Relaxed surfaces of Cu6FeTiSe8 (P-42m)

Miller indices refer to the conventional cell with roughly a = 5.6 Å, c = 11.3 Å. A slab's termination, or an adsorbate's site, needn't be the most stable one. Unless it was free, the lattice is the bulk crystal's, which may come from another functional.

A (212) slab (30 Cu, 5 Fe, 40 Se and 5 Ti atoms, net moment 12.6 μB), relaxed in r2SCAN with the first 24 atoms held:
80
Lattice="12.4331 0 0 -2.5184 12.2563 0 0 0 26.1152" pbc="T T F"
Se 10.495 1.53 11.861
Ti 2.439 3.056 11.913
Cu 8.655 3.056 11.913
Se 0.562 4.578 11.906
Se 3.062 7.657 11.91
Cu 1.18 9.184 11.913
Fe 7.396 9.184 11.913
Se 5.581 10.691 11.921
Cu 9.844 9.687 13.039
Cu 2.439 0.501 13.053
Se 6.816 2.076 13.083
Cu 4.949 3.572 13.068
Se 9.212 5.074 13.067
Cu 7.396 6.629 13.053
Se -0.702 8.167 13.051
Se 1.797 11.224 13.065
Se 7.977 8.677 14.143
Se 3.062 2.548 14.192
Cu 1.18 4.075 14.194
Fe 7.396 4.075 14.194
Se 5.581 5.581 14.202
Ti -0.08 10.203 14.194
Cu 6.137 10.203 14.194
Se -1.956 11.725 14.187
Cu 10.959 1.269 7.572
Se 5.365 0.944 8.337
Se 10.031 6.959 8.378
Se 9.267 0.05 8.482
Se -0.645 3.178 8.489
Se 1.737 6.209 8.524
Se 4.104 9.595 8.611
Cu 7.496 1.526 8.886
Cu 10.062 4.709 8.867
Cu -0.221 7.446 8.91
Cu 2.297 11.1 9.093
Ti 2.395 8.228 9.594
Fe 9.893 2.137 9.653
Se 8.076 3.678 9.661
Se 0.443 9.666 9.684
Cu 3.897 1.678 9.912
Cu 8.785 8.029 9.968
Cu -0.067 2.554 10.746
Se 4.315 3.965 10.716
Cu 2.448 5.607 10.724
Cu 4.889 8.757 10.734
Cu 7.384 11.738 10.742
Se 1.813 0.991 10.791
Se 6.758 7.208 10.797
Se 9.212 10.171 10.793
Cu 7.363 1.482 15.336
Se 11.737 3.056 15.339
Cu 9.848 4.568 15.328
Se 1.797 6.113 15.35
Cu -0.063 7.654 15.345
Se 6.707 12.219 15.342
Se 4.301 9.235 15.366
Cu 2.448 10.755 15.352
Se 7.976 3.545 16.412
Ti -0.061 5.085 16.469
Cu 6.164 5.08 16.502
Se 10.44 6.655 16.458
Se 0.545 9.716 16.471
Fe 4.898 11.221 16.47
Cu -1.35 11.259 16.503
Se 5.647 0.413 16.554
Cu -0.099 2.508 17.63
Cu 4.971 8.687 17.649
Cu 7.376 11.69 17.6
Se 1.763 0.984 17.738
Se 4.324 4.135 17.706
Cu 2.445 5.646 17.676
Se 6.762 7.092 17.668
Se 9.285 10.226 17.733
Cu -1.203 6.033 18.525
Fe 4.872 6.17 18.519
Se 5.455 10.759 18.632
Se 10.527 1.443 18.806
Se 0.565 4.582 18.816
Se 3.173 7.615 18.843
Ti 9.847 12.241 18.796

A (114) slab (30 Cu, 5 Fe, 40 Se and 5 Ti atoms, net moment 11.4 μB), relaxed in r2SCAN with the first 32 atoms held:
80
Lattice="7.9135 0 0 0 19.3331 0 0 0 27.2262" pbc="T T F"
Cu 1.978 1.568 11.895
Cu 5.935 1.568 11.895
Se 2.016 8.845 11.933
Se 5.898 8.845 11.933
Cu 1.978 11.235 11.895
Cu 5.935 11.235 11.895
Se 1.987 18.478 11.885
Se 5.927 18.478 11.885
Se 0 2.379 13.035
Se 3.957 2.365 13.045
Fe 3.957 9.615 13.031
Se 0 12.036 12.971
Se 3.957 11.975 13.014
Cu 0 14.429 13.002
Ti 3.957 19.282 13.031
Cu 0 4.802 13.059
Se 1.941 5.606 14.205
Se 5.973 5.606 14.205
Cu 1.978 7.996 14.167
Cu 5.935 7.996 14.167
Se 1.97 15.239 14.158
Se 5.944 15.239 14.158
Cu 1.978 17.662 14.167
Cu 5.935 17.662 14.167
Se 3.957 8.797 15.244
Cu 3.957 1.563 15.332
Fe 0 6.376 15.303
Se 0 8.735 15.287
Cu 3.957 11.189 15.275
Ti 0 16.043 15.303
Se 0 18.459 15.317
Se 3.957 18.473 15.308
Se 0 18.892 7.301
Se 2.052 15.397 7.463
Se 5.862 15.397 7.463
Cu 1.849 17.659 7.894
Cu 6.064 17.659 7.894
Fe 3.957 16.132 8.489
Se 3.957 18.485 8.544
Cu 0 1.305 8.791
Se 1.972 2.406 9.611
Se 5.942 2.406 9.611
Se 3.957 6.07 9.582
Cu 1.983 14.449 9.636
Cu 5.93 14.449 9.636
Se 1.887 12.088 9.679
Se 6.027 12.088 9.679
Cu 2.1 4.778 9.972
Cu 5.813 4.778 9.972
Fe 0 12.837 10.748
Se 3.957 15.27 10.712
Ti 0 3.216 10.759
Se 0 5.644 10.771
Se 0 15.189 10.76
Cu 3.957 17.638 10.765
Cu 3.957 7.799 11.095
Se 1.982 11.996 16.438
Se 5.932 11.996 16.438
Cu 1.978 4.748 16.467
Cu 5.936 4.748 16.467
Cu 1.979 14.427 16.456
Cu 5.934 14.427 16.456
Se 2.04 2.348 16.569
Se 5.873 2.348 16.569
Fe 3.957 3.239 17.373
Cu 0 17.492 17.4
Se 0 5.562 17.51
Se 3.957 5.498 17.594
Cu 0 7.973 17.554
Ti 3.957 12.762 17.573
Se 0 15.213 17.649
Se 3.957 15.251 17.619
Cu 1.918 11.167 18.735
Cu 5.995 11.167 18.735
Se 1.928 8.751 18.771
Se 5.986 8.751 18.771
Cu 3.957 14.203 19.66
Ti 0 9.498 19.877
Se 3.957 11.923 19.898
Se 0 11.835 20.028

A (114) slab (30 Cu, 5 Fe, 40 Se and 5 Ti atoms, net moment 11.3 μB), relaxed in r2SCAN with the first 32 atoms held:
80
Lattice="7.9135 0 0 0 19.3331 0 0 0 24.9633" pbc="T T F"
Se 3.957 15.275 10.708
Cu 3.957 17.668 10.739
Ti 0 3.188 10.768
Se 0 5.604 10.782
Se 3.957 5.618 10.772
Cu 3.957 8.041 10.796
Fe 0 12.855 10.768
Se 0 15.214 10.752
Cu 1.978 1.568 11.904
Cu 5.935 1.568 11.904
Se 2.016 8.845 11.942
Se 5.898 8.845 11.942
Cu 1.978 11.235 11.904
Cu 5.935 11.235 11.904
Se 1.987 18.478 11.895
Se 5.927 18.478 11.895
Se 0 2.379 13.045
Fe 3.957 9.615 13.04
Se 0 12.036 12.981
Se 3.957 11.975 13.024
Cu 0 14.429 13.012
Ti 3.957 19.282 13.04
Se 3.957 2.365 13.054
Cu 0 4.802 13.069
Se 1.941 5.606 14.214
Se 5.973 5.606 14.214
Cu 1.978 7.996 14.176
Cu 5.935 7.996 14.176
Se 1.97 15.239 14.167
Se 5.944 15.239 14.167
Cu 1.978 17.662 14.176
Cu 5.935 17.662 14.176
Se 0 9.396 7.172
Se 0 18.866 7.263
Se 1.914 5.854 7.428
Se 6 5.854 7.428
Se 2.054 15.384 7.43
Se 5.859 15.384 7.43
Cu 1.827 8.181 7.808
Cu 6.087 8.181 7.808
Cu 1.85 17.642 7.869
Cu 6.064 17.642 7.869
Ti 3.957 6.499 8.472
Fe 3.957 16.113 8.469
Se 3.957 18.473 8.512
Se 3.957 8.946 8.565
Cu 0 1.25 8.781
Cu 0 11.003 8.817
Se 1.947 2.377 9.605
Se 5.967 2.377 9.605
Cu 1.963 4.843 9.588
Cu 5.95 4.843 9.588
Cu 1.969 14.484 9.616
Cu 5.944 14.484 9.616
Se 1.927 12.061 9.651
Se 5.986 12.061 9.651
Se 3.957 8.801 15.25
Se 0 8.875 15.244
Fe 0 6.391 15.279
Cu 3.957 11.214 15.297
Ti 0 16.022 15.304
Se 0 18.509 15.319
Se 3.957 18.496 15.33
Cu 3.957 1.578 15.39
Cu 1.967 4.822 16.513
Cu 5.947 4.822 16.513
Se 2.03 12.007 16.516
Se 5.884 12.007 16.516
Cu 2.03 14.427 16.471
Cu 5.884 14.427 16.471
Se 2.036 2.41 16.576
Se 5.878 2.41 16.576
Cu 0 7.865 17.278
Fe 3.957 3.306 17.365
Cu 0 17.493 17.375
Se 0 5.616 17.64
Se 3.957 5.567 17.606
Ti 3.957 12.767 17.614
Se 0 15.208 17.633
Se 3.957 15.103 17.745

A (112) slab with H added as an adsorbate (18 Cu, 3 Fe, 1 H, 24 Se and 3 Ti atoms, net moment 6.9 μB), relaxed in RPBE with the first 30 atoms held:
49
Lattice="8.1677 0 0 0 14.0767 0 0 0 23.0345" pbc="T T F"
Se 4.084 7.035 5.686
Se 0 13.992 5.717
Cu 0 2.143 6.5
Cu 2.162 5.923 6.46
Cu 6.006 5.923 6.46
Cu 4.084 9.227 6.527
Cu 1.926 12.919 6.565
Cu 6.241 12.919 6.565
Se 1.989 3.518 6.959
Se 6.179 3.518 6.959
Se 0 6.995 6.962
Se 2.142 10.562 7.002
Se 6.026 10.562 7.002
Se 4.084 13.907 7.001
Fe 4.084 11.68 7.748
Ti 0 4.682 7.777
Cu 2.042 3.484 9.445
Cu 6.126 3.484 9.445
Cu 2.042 10.522 9.445
Cu 6.126 10.522 9.445
Cu 4.084 14.014 9.426
Cu 0 7.03 9.465
Se 4.084 11.678 10.145
Se 0 4.668 10.223
Se 2.096 1.147 10.287
Se 6.072 1.147 10.287
Se 4.084 4.606 10.31
Se 1.941 8.24 10.327
Se 6.226 8.24 10.327
Se 0 11.561 10.309
Ti 4.086 2.289 11.111
Fe 8.16 9.341 11.089
Cu 8.159 11.702 12.744
Cu 2.003 1.115 12.784
Cu 6.185 1.12 12.785
Cu 4.21 4.597 12.827
Cu 6.132 8.181 12.794
Cu 2.017 8.316 12.799
Se 1.98 5.814 13.394
Se 8.132 9.369 13.471
Se 4.108 2.279 13.558
Se 4.083 9.233 13.729
Se 1.956 12.882 13.657
Se 6.217 12.896 13.67
Se 0.014 2.183 13.777
Se 5.999 5.934 13.826
Fe 4.009 6.979 13.815
Ti 0.009 13.988 14.416
H 1.75 5.747 14.873

A (112) slab with H added as an adsorbate (18 Cu, 3 Fe, 1 H, 24 Se and 3 Ti atoms, net moment 7.6 μB), relaxed in RPBE with the first 26 atoms held:
49
Lattice="8.1677 0 0 0 14.0767 0 0 0 23.0345" pbc="T T F"
Ti 0 13.981 6.125
Fe 4.084 7.024 6.434
Se 0 2.176 6.76
Se 2.164 5.902 6.804
Se 6.004 5.902 6.804
Se 4.084 9.237 6.907
Se 1.953 12.881 6.878
Se 6.214 12.881 6.878
Se 4.084 2.301 6.98
Se 0 9.326 7.053
Cu 1.999 1.118 7.747
Cu 6.169 1.118 7.747
Cu 4.084 4.658 7.695
Cu 2.031 8.17 7.734
Cu 6.137 8.17 7.734
Cu 0 11.673 7.783
Ti 4.084 2.299 9.426
Fe 0 9.338 9.426
Se 2.096 1.147 10.247
Se 6.072 1.147 10.247
Se 4.084 4.606 10.224
Se 1.941 8.24 10.208
Se 6.226 8.24 10.208
Se 0 11.561 10.226
Se 0 4.668 10.312
Se 4.084 11.678 10.389
Cu 2.045 3.488 11.093
Cu 6.122 3.488 11.093
Cu 0 7.027 11.072
Cu 2.037 10.512 11.082
Cu 6.131 10.512 11.082
Cu 4.084 14.011 11.086
Ti 0 4.646 12.764
Fe 4.084 11.716 12.784
Se 2.103 10.622 13.536
Se 6.064 10.622 13.536
Se 4.084 13.944 13.526
Se 1.994 3.464 13.582
Se 6.174 3.464 13.582
Se 0 6.993 13.585
Cu 4.084 9.366 14.027
Cu 1.928 12.972 14
Cu 6.239 12.972 14
Cu 0 2.133 14.074
Cu 2.05 5.824 14.114
Cu 6.118 5.824 14.114
Se 4.084 7.028 14.62
Se 0 14.004 14.896
H 4.084 7.124 16.103

A (112) slab with H added as an adsorbate (18 Cu, 3 Fe, 1 H, 24 Se and 3 Ti atoms, net moment 6.6 μB), relaxed in RPBE with the first 30 atoms held:
49
Lattice="8.1677 0 0 0 14.0767 0 0 0 23.0345" pbc="T T F"
Se 4.084 7.035 5.686
Se 0 13.992 5.717
Cu 0 2.143 6.5
Cu 2.162 5.923 6.46
Cu 6.006 5.923 6.46
Cu 4.084 9.227 6.527
Cu 1.926 12.919 6.565
Cu 6.241 12.919 6.565
Se 1.989 3.518 6.959
Se 6.179 3.518 6.959
Se 0 6.995 6.962
Se 2.142 10.562 7.002
Se 6.026 10.562 7.002
Se 4.084 13.907 7.001
Fe 4.084 11.68 7.748
Ti 0 4.682 7.777
Cu 2.042 3.484 9.445
Cu 6.126 3.484 9.445
Cu 2.042 10.522 9.445
Cu 6.126 10.522 9.445
Cu 4.084 14.014 9.426
Cu 0 7.03 9.465
Se 4.084 11.678 10.145
Se 0 4.668 10.223
Se 2.096 1.147 10.287
Se 6.072 1.147 10.287
Se 4.084 4.606 10.31
Se 1.941 8.24 10.327
Se 6.226 8.24 10.327
Se 0 11.561 10.309
Ti 4.085 2.275 11.109
Fe 8.158 9.349 11.092
H 1.562 5.362 12.382
Cu 4.491 4.519 12.736
Cu 8.157 11.742 12.734
Cu 2.009 1.126 12.781
Cu 6.212 1.12 12.78
Cu 6.149 8.181 12.789
Cu 1.9 8.294 12.817
Fe 3.981 6.951 13.28
Se 8.085 9.418 13.483
Se 4.144 2.271 13.553
Se 1.898 5.946 13.715
Se 4.031 9.163 13.706
Se 1.966 12.895 13.651
Se 6.229 12.91 13.696
Se 0.031 2.196 13.778
Se 5.886 5.998 13.998
Ti 0.027 14.004 14.429

A (112) slab with H added as an adsorbate (18 Cu, 3 Fe, 1 H, 24 Se and 3 Ti atoms, net moment 7.7 μB), relaxed in RPBE with the first 30 atoms held:
49
Lattice="8.1677 0 0 0 14.0767 0 0 0 23.0345" pbc="T T F"
Se 4.084 7.035 5.686
Se 0 13.992 5.717
Cu 0 2.143 6.5
Cu 2.162 5.923 6.46
Cu 6.006 5.923 6.46
Cu 4.084 9.227 6.527
Cu 1.926 12.919 6.565
Cu 6.241 12.919 6.565
Se 1.989 3.518 6.959
Se 6.179 3.518 6.959
Se 0 6.995 6.962
Se 2.142 10.562 7.002
Se 6.026 10.562 7.002
Se 4.084 13.907 7.001
Fe 4.084 11.68 7.748
Ti 0 4.682 7.777
Cu 2.042 3.484 9.445
Cu 6.126 3.484 9.445
Cu 2.042 10.522 9.445
Cu 6.126 10.522 9.445
Cu 4.084 14.014 9.426
Cu 0 7.03 9.465
Se 4.084 11.678 10.145
Se 0 4.668 10.223
Se 2.096 1.147 10.287
Se 6.072 1.147 10.287
Se 4.084 4.606 10.31
Se 1.941 8.24 10.327
Se 6.226 8.24 10.327
Se 0 11.561 10.309
Ti 4.066 2.341 11.143
Fe 0 9.303 11.127
H 2.648 12.309 12.248
Ti 7.957 14.011 12.198
Cu 2.083 1.201 12.769
Cu 4.039 4.728 12.806
Cu 6.077 8.135 12.783
Cu 2.048 8.161 12.792
Cu 5.832 1.183 12.916
Cu 8.093 11.442 12.877
Se 6.118 12.809 13.231
Se 1.898 12.831 13.425
Se 8.138 9.184 13.539
Se 3.947 2.41 13.634
Se 4.07 9.223 13.646
Se 8.072 1.827 13.663
Se 5.973 5.892 13.737
Se 2.128 5.917 13.752
Fe 4.06 7.014 14.173

A (112) slab with OH added as an adsorbate (18 Cu, 3 Fe, 1 H, 1 O, 24 Se and 3 Ti atoms, net moment 7.1 μB), relaxed in RPBE with the first 30 atoms held:
50
Lattice="8.1677 0 0 0 14.0767 0 0 0 23.0345" pbc="T T F"
Se 4.084 7.035 5.686
Se 0 13.992 5.717
Cu 0 2.143 6.5
Cu 2.162 5.923 6.46
Cu 6.006 5.923 6.46
Cu 4.084 9.227 6.527
Cu 1.926 12.919 6.565
Cu 6.241 12.919 6.565
Se 1.989 3.518 6.959
Se 6.179 3.518 6.959
Se 0 6.995 6.962
Se 2.142 10.562 7.002
Se 6.026 10.562 7.002
Se 4.084 13.907 7.001
Fe 4.084 11.68 7.748
Ti 0 4.682 7.777
Cu 2.042 3.484 9.445
Cu 6.126 3.484 9.445
Cu 2.042 10.522 9.445
Cu 6.126 10.522 9.445
Cu 4.084 14.014 9.426
Cu 0 7.03 9.465
Se 4.084 11.678 10.145
Se 0 4.668 10.223
Se 2.096 1.147 10.287
Se 6.072 1.147 10.287
Se 4.084 4.606 10.31
Se 1.941 8.24 10.327
Se 6.226 8.24 10.327
Se 0 11.561 10.309
Ti 4.084 2.302 11.105
Fe 0 9.34 11.08
Cu -0.001 11.727 12.74
Cu 1.973 1.102 12.787
Cu 6.195 1.102 12.789
Cu 4.084 4.668 12.84
Cu 2.031 8.187 12.801
Cu 6.136 8.186 12.801
Se 0 9.365 13.45
Se 4.084 2.299 13.542
Se 4.084 9.257 13.621
Se 1.963 12.885 13.585
Se 6.206 12.885 13.592
Se 2.167 5.916 13.729
Se 5.999 5.916 13.729
Se 0.001 2.17 13.785
Fe 4.083 7.046 14.118
Ti 0.003 13.967 14.605
O 0.008 13.863 16.419
H 0.043 0.428 17.141
